Relaxed structures from a DFT study of Re on Mo's site in free-standing monolayer MoSi2N4

They can include metastable forms and reference structures, such as a clean host or a free molecule. Learned potentials proposed many of the starting structures, and made any amorphous part.

A slab (Mo35N144ReSi72, net moment 1 μB), relaxed in rev-vdW-DF2:
252
Lattice="17.4158 0 0 -8.7079 15.0825 0 0 0 23" pbc="T T F"
N 1.451 0.838 8.013
N 4.354 0.838 8.011
N 7.257 0.838 8.01
N 10.159 0.838 8.011
N 13.062 0.838 8.011
N 15.965 0.838 8.013
N 0 3.347 8.023
N 2.903 3.352 8.011
N 5.805 3.352 8.011
N 8.708 3.352 8.01
N 11.611 3.352 8.011
N 14.513 3.352 8.011
N -1.451 5.863 8.013
N 1.451 5.863 8.013
N 4.354 5.865 8.01
N 7.257 5.865 8.01
N 10.159 5.865 8.01
N 13.062 5.865 8.011
N -2.903 8.379 8.011
N 0 8.379 8.011
N 2.903 8.379 8.011
N 5.805 8.379 8.01
N 8.708 8.379 8.011
N 11.611 8.379 8.01
N -4.356 10.894 8.013
N -1.452 10.893 8.011
N 1.452 10.893 8.011
N 4.356 10.894 8.013
N 7.257 10.893 8.011
N 10.159 10.893 8.011
N -5.809 13.409 8.023
N -2.905 13.407 8.013
N 0 13.407 8.011
N 2.905 13.407 8.013
N 5.809 13.409 8.023
N 8.708 13.407 8.013
Si 0 1.674 8.509
Si 2.906 1.678 8.51
Si 5.807 1.677 8.513
Si 8.708 1.676 8.513
Si 11.608 1.677 8.513
Si 14.51 1.678 8.511
Si -1.454 4.19 8.516
Si 1.454 4.19 8.516
Si 4.356 4.191 8.513
Si 7.257 4.19 8.513
Si 10.159 4.19 8.513
Si 13.06 4.191 8.513
Si -2.903 6.704 8.513
Si 0 6.704 8.515
Si 2.903 6.704 8.513
Si 5.806 6.703 8.513
Si 8.708 6.703 8.513
Si 11.61 6.703 8.513
Si -4.354 9.216 8.513
Si -1.451 9.217 8.514
Si 1.451 9.217 8.514
Si 4.354 9.216 8.513
Si 7.257 9.215 8.513
Si 10.159 9.215 8.513
Si -5.806 11.728 8.515
Si -2.903 11.731 8.515
Si 0 11.731 8.514
Si 2.903 11.731 8.515
Si 5.806 11.728 8.516
Si 8.708 11.727 8.51
Si -7.259 14.246 8.509
Si -4.352 14.246 8.515
Si -1.451 14.245 8.513
Si 1.451 14.245 8.513
Si 4.352 14.247 8.516
Si 7.259 14.246 8.508
N 0 1.659 10.264
N 2.902 1.675 10.255
N 5.807 1.675 10.256
N 8.708 1.677 10.255
N 11.609 1.675 10.256
N 14.514 1.675 10.255
N -1.453 4.185 10.258
N 1.453 4.185 10.258
N 4.354 4.191 10.256
N 7.256 4.189 10.255
N 10.16 4.189 10.255
N 13.062 4.191 10.256
N -2.902 6.702 10.256
N 0 6.703 10.257
N 2.902 6.702 10.256
N 5.807 6.703 10.256
N 8.708 6.704 10.255
N 11.609 6.703 10.256
N -4.354 9.218 10.256
N -1.452 9.216 10.256
N 1.452 9.216 10.256
N 4.354 9.218 10.256
N 7.255 9.216 10.256
N 10.161 9.216 10.256
N -5.81 11.732 10.258
N -2.903 11.731 10.257
N 0 11.732 10.256
N 2.903 11.731 10.257
N 5.81 11.732 10.258
N 8.708 11.732 10.255
N -4.357 14.248 10.258
N -1.453 14.244 10.256
N 1.453 14.245 10.256
N 4.357 14.248 10.258
N -7.271 14.253 10.264
N 7.271 14.253 10.264
Re 0 0 11.5
Mo 2.904 0.005 11.5
Mo 5.806 0 11.5
Mo 8.708 0 11.5
Mo 11.61 0 11.5
Mo 14.511 0.005 11.5
Mo 1.457 2.513 11.5
Mo 4.356 2.515 11.5
Mo 7.257 2.515 11.5
Mo 10.159 2.515 11.5
Mo 13.06 2.515 11.5
Mo 15.959 2.513 11.5
Mo -2.903 5.028 11.5
Mo 0 5.026 11.5
Mo 2.903 5.028 11.5
Mo 5.806 5.028 11.5
Mo 8.708 5.027 11.5
Mo 11.61 5.028 11.5
Mo -4.354 7.541 11.5
Mo -1.452 7.541 11.5
Mo 1.452 7.541 11.5
Mo 4.354 7.541 11.5
Mo 7.257 7.54 11.5
Mo 10.159 7.54 11.5
Mo -5.805 10.054 11.5
Mo -2.903 10.054 11.5
Mo 0 10.055 11.5
Mo 2.903 10.054 11.5
Mo 5.805 10.054 11.5
Mo 8.708 10.053 11.5
Mo -4.355 12.569 11.5
Mo -1.451 12.569 11.5
Mo 1.451 12.569 11.5
Mo 4.355 12.569 11.5
Mo 7.26 12.565 11.5
Mo 10.156 12.565 11.5
N 0 1.659 12.736
N 2.902 1.675 12.745
N 5.807 1.675 12.744
N 8.708 1.677 12.744
N 11.609 1.675 12.744
N 14.514 1.675 12.745
N -1.453 4.185 12.742
N 1.453 4.185 12.742
N 4.354 4.191 12.744
N 7.256 4.189 12.745
N 10.16 4.189 12.745
N 13.062 4.191 12.744
N -2.902 6.702 12.744
N 0 6.703 12.743
N 2.902 6.702 12.744
N 5.807 6.703 12.744
N 8.708 6.704 12.745
N 11.609 6.703 12.744
N -4.354 9.218 12.744
N -1.452 9.216 12.744
N 1.452 9.216 12.744
N 4.354 9.218 12.744
N 7.255 9.216 12.744
N 10.16 9.216 12.744
N -5.81 11.732 12.742
N -2.903 11.731 12.743
N 0 11.732 12.744
N 2.903 11.731 12.743
N 5.81 11.732 12.742
N 8.708 11.732 12.745
N -4.357 14.248 12.742
N -1.453 14.244 12.744
N 1.453 14.244 12.744
N 4.357 14.248 12.742
N -7.271 14.253 12.736
N 7.271 14.253 12.736
Si 0 1.674 14.491
Si 2.906 1.678 14.489
Si 5.807 1.677 14.487
Si 8.708 1.676 14.487
Si 11.609 1.677 14.487
Si 14.51 1.678 14.49
Si -1.454 4.19 14.485
Si 1.454 4.19 14.484
Si 4.356 4.191 14.487
Si 7.257 4.19 14.487
Si 10.159 4.19 14.487
Si 13.06 4.191 14.487
Si -2.903 6.704 14.487
Si 0 6.704 14.485
Si 2.903 6.704 14.487
Si 5.806 6.703 14.487
Si 8.708 6.702 14.487
Si 11.61 6.703 14.487
Si -4.354 9.216 14.487
Si -1.451 9.217 14.486
Si 1.451 9.217 14.486
Si 4.354 9.216 14.487
Si 7.257 9.215 14.487
Si 10.159 9.215 14.487
Si -5.806 11.729 14.484
Si -2.902 11.731 14.485
Si 0 11.731 14.486
Si 2.902 11.731 14.485
Si 5.806 11.729 14.484
Si 8.708 11.727 14.489
Si -7.259 14.246 14.491
Si -4.352 14.247 14.484
Si -1.451 14.245 14.487
Si 1.451 14.245 14.487
Si 4.352 14.247 14.485
Si 7.259 14.246 14.491
N 1.451 0.838 14.987
N 4.354 0.838 14.989
N 7.257 0.838 14.989
N 10.159 0.838 14.99
N 13.062 0.838 14.989
N 15.965 0.838 14.987
N 0 3.347 14.977
N 2.903 3.352 14.989
N 5.805 3.352 14.989
N 8.708 3.352 14.99
N 11.611 3.352 14.989
N 14.513 3.352 14.989
N -1.451 5.863 14.987
N 1.451 5.863 14.987
N 4.354 5.865 14.99
N 7.257 5.865 14.99
N 10.159 5.865 14.99
N 13.062 5.865 14.99
N -2.903 8.379 14.989
N 0 8.379 14.989
N 2.903 8.379 14.989
N 5.805 8.379 14.989
N 8.708 8.379 14.989
N 11.611 8.379 14.989
N -4.356 10.894 14.987
N -1.452 10.893 14.989
N 1.452 10.893 14.989
N 4.356 10.894 14.987
N 7.257 10.893 14.989
N 10.159 10.893 14.989
N -5.809 13.409 14.977
N -2.905 13.407 14.987
N 0 13.407 14.989
N 2.905 13.407 14.987
N 5.809 13.409 14.977
N 8.708 13.407 14.987
